Relaxed point defects in WN2 (P63/mmc)

Each is one defect in a periodic cell, named by the atoms that it adds and removes. Nearby atoms may have rearranged, and its site needn't be the most stable one. Unless it was free, the lattice is the bulk crystal's, which may come from another functional.

One interstitial H atom (HN112W56, charge +1), loosely relaxed in r2SCAN:
169
Lattice="10.2055 7.5756 0 0 10.1008 -7.7474 0 10.1008 7.7474" pbc="T T T"
N 0 10.101 -7.048
N 4.373 12.627 -7.047
N 5.832 15.153 -7.047
W 0 8.417 -5.812
W 1.46 10.942 -5.813
W 4.374 10.945 -5.811
W 2.917 13.468 -5.813
W 5.831 13.471 -5.81
W 7.291 15.994 -5.811
W 8.746 18.518 -5.813
N 1.459 7.575 -4.575
N 0 10.099 -4.578
N 2.917 10.099 -4.574
N 1.464 12.622 -4.576
N 4.374 12.626 -4.574
N 7.289 12.627 -4.574
N 2.916 15.152 -4.578
N 5.831 15.152 -4.575
N 8.747 15.151 -4.574
N 7.288 17.675 -4.574
N 8.742 20.198 -4.575
N 0.001 5.049 -3.174
N 1.46 7.569 -3.175
N 4.375 7.575 -3.174
N 0.001 10.077 -3.179
N 2.921 10.095 -3.174
N 5.834 10.1 -3.173
N 1.49 12.607 -3.179
N 4.38 12.623 -3.173
N 7.291 12.625 -3.174
N 8.747 15.146 -3.174
N -0.001 15.185 -3.179
N 2.934 15.161 -3.178
N 5.835 15.15 -3.175
N 4.374 17.679 -3.174
N 7.285 17.671 -3.174
N 5.825 20.201 -3.174
N 8.717 20.182 -3.18
H 0 13.465 -1.992
W 1.458 4.207 -1.937
W 0.001 6.729 -1.937
W 2.918 6.73 -1.937
W 1.461 9.246 -1.937
W 4.376 9.253 -1.937
W 7.291 9.258 -1.937
W 0 11.734 -1.936
W 2.931 11.773 -1.937
W 5.836 11.782 -1.937
W 8.749 11.782 -1.937
W 1.498 14.329 -1.936
W 4.382 14.31 -1.937
W 7.291 14.305 -1.937
W -0.001 16.849 -1.937
W 2.921 16.838 -1.937
W 5.829 16.83 -1.937
W 8.746 16.823 -1.937
W 7.275 19.348 -1.937
W 4.371 19.36 -1.937
W 5.822 21.887 -1.937
W 8.706 21.906 -1.936
N 1.456 2.526 -0.7
N 0 5.049 -0.7
N 2.916 5.05 -0.7
N 1.46 7.569 -0.699
N 4.375 7.575 -0.7
N 7.289 7.578 -0.7
N 0.001 10.077 -0.694
N 2.921 10.095 -0.7
N 5.834 10.1 -0.701
N 8.748 10.101 -0.7
N 1.485 12.609 -0.697
N 4.38 12.623 -0.7
N 7.291 12.625 -0.7
N 8.747 15.145 -0.699
N -0.001 15.18 -0.697
N 2.933 15.161 -0.695
N 5.835 15.15 -0.699
N 1.458 17.683 -0.7
N 4.374 17.679 -0.699
N 7.285 17.671 -0.7
N 2.914 20.203 -0.7
N 5.825 20.201 -0.7
N 8.721 20.185 -0.697
N 7.27 22.738 -0.695
N 8.745 25.259 -0.7
N 1.458 2.525 0.701
N 0 5.05 0.701
N 2.917 5.051 0.7
N 1.459 7.575 0.701
N 4.375 7.576 0.7
N 7.289 7.576 0.7
N 0 10.099 0.705
N 2.917 10.099 0.7
N 5.832 10.101 0.699
N 8.748 10.101 0.701
N 1.463 12.622 0.701
N 4.374 12.626 0.7
N 7.289 12.627 0.7
N -0.001 15.156 0.7
N 2.916 15.152 0.704
N 5.832 15.152 0.701
N 8.747 15.151 0.701
N 1.458 17.677 0.7
N 4.374 17.677 0.701
N 7.288 17.675 0.7
N 2.916 20.201 0.7
N 5.831 20.202 0.7
N 8.743 20.198 0.701
N 7.288 22.728 0.704
N 8.747 25.253 0.7
W 0 3.368 1.939
W 1.459 5.895 1.934
W 4.374 5.896 1.936
W 0 8.417 1.938
W 2.916 8.419 1.937
W 5.833 8.421 1.937
W 1.46 10.943 1.94
W 4.373 10.945 1.937
W 7.287 10.944 1.934
W 0 13.469 1.935
W 2.917 13.468 1.939
W 5.831 13.471 1.937
W 8.747 13.47 1.935
W 1.458 15.995 1.939
W 4.374 15.996 1.938
W 7.291 15.995 1.937
W 2.916 18.519 1.937
W 5.832 18.521 1.937
W 8.746 18.518 1.939
W 7.288 21.045 1.939
W 8.747 23.571 1.939
N 0 5.056 3.173
N 1.458 7.576 3.174
N 4.374 7.576 3.173
N 0 10.101 3.174
N 2.916 10.1 3.174
N 5.831 10.101 3.174
N 1.458 12.626 3.173
N 4.373 12.627 3.173
N 7.288 12.627 3.171
N 0 15.151 3.173
N 2.917 15.151 3.174
N 5.832 15.153 3.173
N 8.747 15.152 3.174
N 4.375 17.677 3.173
N 7.289 17.677 3.174
N 5.832 20.202 3.174
N 8.747 20.202 3.173
N 1.458 7.582 4.574
N 2.914 10.102 4.574
N 1.457 12.627 4.573
N 4.368 12.628 4.573
N 7.27 12.637 4.57
N 2.916 15.15 4.574
N 5.828 15.156 4.573
N 8.745 15.158 4.574
N 7.29 17.679 4.574
N 10.204 17.679 4.574
N 8.748 20.202 4.573
W 1.456 9.261 5.811
W -0.001 11.785 5.811
W 2.912 11.783 5.811
W 4.373 14.309 5.811
W 7.281 14.315 5.811
W 5.831 16.835 5.811
W 8.746 16.837 5.811
N 4.368 12.628 7.048
N 5.828 15.156 7.048
N 10.204 17.679 7.047

One interstitial H atom (HN112W56, charge -1), loosely relaxed in r2SCAN:
169
Lattice="10.2055 7.5756 0 0 10.1008 -7.7474 0 10.1008 7.7474" pbc="T T T"
N 4.408 12.644 -7.052
N 10.179 17.664 -7.068
N 5.835 15.161 -7.046
W 1.375 10.882 -5.81
W 4.418 10.934 -5.809
H 2.885 11.778 -5.827
W 2.938 13.526 -5.81
W 5.847 13.481 -5.81
W 7.291 15.992 -5.81
W 10.197 15.996 -5.81
W 8.745 18.517 -5.81
N 1.452 7.568 -4.575
N 2.921 10.071 -4.573
N 1.435 12.638 -4.576
N 4.406 12.644 -4.568
N 7.297 12.626 -4.577
N 8.746 15.149 -4.573
N 2.919 15.173 -4.565
N 5.835 15.161 -4.574
N 7.286 17.678 -4.574
N 10.179 17.663 -4.552
N 8.741 20.203 -4.573
N 0 5.049 -3.171
N 1.457 7.576 -3.174
N 4.374 7.575 -3.175
N 2.919 10.093 -3.174
N 5.837 10.099 -3.169
N 1.453 12.628 -3.178
N 4.381 12.629 -3.172
N 7.292 12.627 -3.175
N 0 15.149 -3.172
N 2.918 15.157 -3.166
N 5.834 15.152 -3.171
N 8.748 15.151 -3.17
N 4.373 17.677 -3.172
N 7.29 17.676 -3.172
N 5.835 20.2 -3.17
N 8.749 20.201 -3.172
N 10.195 17.671 -3.148
W 1.46 4.208 -1.937
W -0.001 6.734 -1.936
W 2.915 6.733 -1.939
W 1.458 9.257 -1.933
W 4.377 9.259 -1.936
W 7.293 9.255 -1.936
W 2.914 11.781 -1.942
W 5.836 11.785 -1.936
W 8.747 11.785 -1.937
W 1.459 14.309 -1.936
W 4.379 14.312 -1.935
W 7.29 14.306 -1.936
W 2.915 16.833 -1.934
W 5.832 16.836 -1.935
W 8.745 16.835 -1.928
W 4.377 19.36 -1.935
W 7.293 19.355 -1.936
W 10.204 19.358 -1.934
W 5.836 21.885 -1.937
W 8.746 21.886 -1.936
W 10.204 24.411 -1.937
N 1.454 2.529 -0.696
N 0 5.048 -0.701
N 2.918 5.057 -0.708
N 1.459 7.576 -0.699
N 4.373 7.577 -0.701
N 7.29 7.575 -0.701
N 2.918 10.101 -0.701
N 5.835 10.1 -0.702
N 8.749 10.101 -0.7
N 1.46 12.626 -0.7
N 4.374 12.625 -0.701
N 7.29 12.627 -0.698
N 0 15.15 -0.702
N 8.748 15.149 -0.699
N 2.918 15.151 -0.699
N 5.834 15.15 -0.7
N 1.457 17.676 -0.699
N 4.373 17.676 -0.697
N 7.289 17.677 -0.697
N 10.203 17.674 -0.698
N 2.918 20.193 -0.697
N 5.837 20.199 -0.702
N 8.751 20.201 -0.7
N 7.292 22.727 -0.698
N 8.748 25.252 -0.702
N 1.435 2.539 0.701
N 2.919 5.074 0.692
N 1.457 7.58 0.702
N 4.374 7.584 0.701
N 7.286 7.577 0.702
N 0.002 10.103 0.703
N 2.917 10.103 0.7
N 5.832 10.104 0.7
N 8.742 10.103 0.701
N 1.46 12.625 0.701
N 4.374 12.626 0.7
N 7.29 12.627 0.703
N 10.202 12.63 0.702
N 2.921 15.148 0.701
N 0.002 15.151 0.701
N 5.836 15.15 0.701
N 8.748 15.152 0.701
N 1.452 17.668 0.702
N 4.375 17.672 0.705
N 7.294 17.674 0.705
N 2.921 20.17 0.701
N 5.852 20.193 0.698
N 8.755 20.198 0.7
N 7.297 22.726 0.704
N 8.747 25.249 0.7
W 1.456 5.896 1.937
W 4.371 5.906 1.937
W 0.001 8.423 1.937
W 2.917 8.425 1.938
W 5.83 8.424 1.937
W 1.456 10.938 1.937
W 4.374 10.945 1.938
W 7.287 10.941 1.938
W 10.193 10.949 1.937
W 0.005 13.468 1.937
W 2.921 13.469 1.937
W 5.832 13.469 1.938
W 8.748 13.474 1.938
W 1.457 15.984 1.937
W 4.378 15.988 1.938
W 7.293 15.988 1.938
W 2.912 18.504 1.938
W 5.84 18.515 1.938
W 8.757 18.519 1.938
W 7.302 21.034 1.938
W 8.753 23.569 1.937
N 1.457 7.58 3.173
N 4.374 7.583 3.174
N 0.003 10.102 3.172
N 2.917 10.103 3.175
N 5.832 10.103 3.176
N 1.461 12.625 3.174
N 4.374 12.626 3.175
N 7.29 12.627 3.172
N 10.202 12.629 3.172
N 2.921 15.148 3.173
N 0.002 15.151 3.174
N 5.836 15.15 3.174
N 8.748 15.152 3.174
N 4.375 17.672 3.171
N 7.295 17.674 3.17
N 5.852 20.193 3.179
N 8.755 20.199 3.175
N 1.459 7.576 4.574
N 2.918 10.101 4.577
N 1.46 12.626 4.575
N 4.374 12.625 4.576
N 7.29 12.627 4.573
N 8.748 15.149 4.574
N 2.918 15.151 4.574
N 5.834 15.151 4.575
N 7.289 17.677 4.572
N 10.203 17.674 4.573
N 8.751 20.201 4.575
W 1.458 9.256 5.808
W -0.001 11.783 5.808
W 2.914 11.781 5.817
W 4.379 14.312 5.809
W 7.29 14.305 5.811
W 5.832 16.836 5.81
W 8.745 16.835 5.803
N 4.382 12.628 7.048
N 5.834 15.152 7.046
N 10.196 17.671 7.023

One interstitial H atom (HN112W56, atomic moments summing to 0.9 μB), relaxed in r2SCAN:
169
Lattice="10.2055 7.5756 0 0 10.1008 -7.7474 0 10.1008 7.7474" pbc="T T T"
N 4.409 12.646 -7.053
N 10.177 17.663 -7.062
N 5.837 15.16 -7.047
W 1.386 10.895 -5.81
W 4.418 10.933 -5.81
H 2.893 11.78 -5.827
W 2.933 13.521 -5.81
W 5.85 13.481 -5.81
W 7.291 15.995 -5.81
W 10.196 15.989 -5.81
W 8.739 18.517 -5.81
N 1.455 7.569 -4.574
N 2.919 10.073 -4.572
N 1.435 12.64 -4.573
N 4.407 12.645 -4.568
N 7.298 12.627 -4.575
N 8.747 15.149 -4.572
N 2.918 15.175 -4.567
N 5.836 15.16 -4.574
N 7.285 17.678 -4.573
N 10.177 17.662 -4.559
N 8.742 20.204 -4.573
N 0.002 5.05 -3.172
N 1.457 7.576 -3.174
N 4.374 7.577 -3.175
N 2.917 10.095 -3.175
N 5.834 10.101 -3.17
N 1.454 12.629 -3.176
N 4.382 12.631 -3.172
N 7.293 12.628 -3.174
N 0.001 15.151 -3.173
N 2.918 15.157 -3.168
N 5.834 15.153 -3.172
N 8.748 15.152 -3.171
N 4.374 17.679 -3.172
N 7.29 17.677 -3.172
N 10.196 17.672 -3.159
N 5.834 20.202 -3.172
N 8.748 20.202 -3.173
W 1.459 4.21 -1.938
W 0 6.735 -1.936
W 2.916 6.735 -1.939
W 1.458 9.258 -1.935
W 4.375 9.26 -1.937
W 7.292 9.259 -1.936
W -0.001 11.785 -1.935
W 2.915 11.784 -1.941
W 5.835 11.786 -1.936
W 8.748 11.785 -1.937
W 1.459 14.31 -1.936
W 4.377 14.313 -1.935
W 7.291 14.309 -1.936
W 0.001 16.836 -1.937
W 2.916 16.836 -1.934
W 5.832 16.836 -1.935
W 8.745 16.834 -1.931
W 4.375 19.361 -1.937
W 7.292 19.359 -1.937
W 5.835 21.886 -1.938
W 8.748 21.886 -1.937
N 1.454 2.529 -0.697
N 0.001 5.05 -0.7
N 2.918 5.056 -0.706
N 1.459 7.577 -0.7
N 4.374 7.578 -0.701
N 7.29 7.577 -0.701
N 2.917 10.102 -0.701
N 5.833 10.102 -0.701
N 8.748 10.101 -0.7
N 1.46 12.626 -0.701
N 4.375 12.627 -0.701
N 7.291 12.627 -0.699
N 0.002 15.151 -0.701
N 2.918 15.152 -0.699
N 5.833 15.151 -0.7
N 8.748 15.15 -0.699
N 1.458 17.677 -0.699
N 4.374 17.677 -0.699
N 7.289 17.677 -0.698
N 10.204 17.676 -0.699
N 2.917 20.195 -0.698
N 5.835 20.202 -0.703
N 8.75 20.202 -0.7
N 7.293 22.728 -0.699
N 8.749 25.253 -0.702
N 1.434 2.541 0.699
N 2.919 5.074 0.694
N 1.458 7.582 0.701
N 4.374 7.584 0.699
N 7.285 7.578 0.7
N 0.002 10.102 0.701
N 2.917 10.104 0.699
N 5.831 10.104 0.7
N 8.742 10.104 0.7
N 1.461 12.626 0.7
N 4.375 12.627 0.7
N 7.29 12.628 0.702
N 10.203 12.63 0.701
N 2.92 15.149 0.701
N 0.004 15.151 0.7
N 5.835 15.15 0.701
N 8.748 15.152 0.701
N 1.456 17.67 0.701
N 4.375 17.672 0.702
N 7.293 17.675 0.703
N 2.919 20.172 0.698
N 5.851 20.194 0.697
N 8.755 20.2 0.7
N 7.298 22.728 0.702
N 8.747 25.25 0.699
W 1.457 5.901 1.937
W 4.374 5.906 1.937
W 0 8.422 1.937
W 2.917 8.424 1.937
W 5.83 8.423 1.937
W 1.458 10.942 1.937
W 4.374 10.945 1.937
W 7.286 10.943 1.937
W 10.193 10.95 1.937
W 0.005 13.468 1.937
W 2.92 13.468 1.937
W 5.833 13.468 1.937
W 8.748 13.473 1.937
W 1.459 15.988 1.937
W 4.378 15.99 1.937
W 7.292 15.99 1.937
W 2.915 18.503 1.937
W 5.839 18.514 1.937
W 8.754 18.518 1.937
W 7.302 21.038 1.937
W 8.754 23.569 1.937
N 1.458 7.581 3.174
N 4.374 7.584 3.175
N 0.002 10.102 3.173
N 2.917 10.104 3.175
N 5.831 10.104 3.174
N 1.461 12.626 3.174
N 4.374 12.627 3.175
N 7.29 12.628 3.173
N 10.203 12.63 3.173
N 2.92 15.149 3.173
N 0.003 15.151 3.174
N 5.835 15.15 3.174
N 8.748 15.152 3.174
N 4.375 17.673 3.172
N 7.293 17.675 3.172
N 5.851 20.194 3.178
N 8.755 20.2 3.174
N 1.459 7.577 4.574
N 2.917 10.102 4.576
N 1.46 12.626 4.575
N 4.375 12.627 4.575
N 7.291 12.627 4.573
N 2.918 15.152 4.573
N 5.834 15.152 4.574
N 8.748 15.151 4.574
N 7.29 17.678 4.572
N 10.204 17.676 4.573
N 8.75 20.202 4.574
W 1.458 9.258 5.809
W -0.001 11.785 5.809
W 2.915 11.784 5.816
W 4.377 14.313 5.809
W 7.29 14.309 5.81
W 5.832 16.836 5.809
W 8.745 16.834 5.805
N 4.382 12.63 7.047
N 5.834 15.153 7.046
N 10.196 17.672 7.034
